Relaxed surfaces of Dy (P63/mmc)

Miller indices refer to the conventional cell with roughly a = 3.6 Å, c = 5.6 Å. A slab's termination, or an adsorbate's site, needn't be the most stable one. Unless it was free, the lattice is the bulk crystal's, which may come from another functional.

A (0001) slab (Dy4), relaxed in RPBE:
4
Lattice="3.6761 0 0 -1.838 3.1836 0 0 0 23.9014" pbc="T T F"
Dy 1.838 1.061 7.702
Dy 0 2.122 10.492
Dy 1.838 1.061 13.41
Dy 0 2.122 16.199
